Relaxed surfaces of Mg5Hf13N16 (P2/m)

Miller indices refer to the conventional cell with roughly a = 5.5 Å, b = 3.2 Å, c = 22.9 Å, beta = 94.5°. A slab's termination, or an adsorbate's site, needn't be the most stable one. Unless it was free, the lattice is the bulk crystal's, which may come from another functional.

A (001) slab (13 Hf, 5 Mg and 16 N atoms), relaxed in r2SCAN:
34
Lattice="3.1726 0 0 0 5.4923 0 0 0 35.9345" pbc="T T F"
Mg 1.586 2.727 7.495
Mg 0 5.473 7.495
N 0 1.811 8.782
N 1.586 4.557 8.781
Hf 1.586 0.896 10.046
Hf 0 3.641 10.046
N 1.586 2.731 11.311
N 0 5.472 11.308
Hf 0 1.808 12.705
Hf 1.586 4.561 12.703
N 1.586 2.732 14.11
N 0 5.49 14.102
Hf 0 3.666 15.328
Hf 1.586 0.905 15.387
N 0 1.821 16.668
N 1.586 4.559 16.661
Mg 0 0 17.967
Hf 1.586 2.746 17.967
N 1.586 0.933 19.274
N 0 3.671 19.267
Hf 1.586 4.587 20.547
Hf 0 1.826 20.607
N 0 0.002 21.832
N 1.586 2.76 21.824
Hf 1.586 0.931 23.231
Hf 0 3.684 23.23
N 0 0.02 24.626
N 1.586 2.761 24.624
Hf 0 1.851 25.888
Hf 1.586 4.596 25.888
N 1.586 0.935 27.153
N 0 3.681 27.152
Mg 0 0.019 28.439
Mg 1.586 2.765 28.439
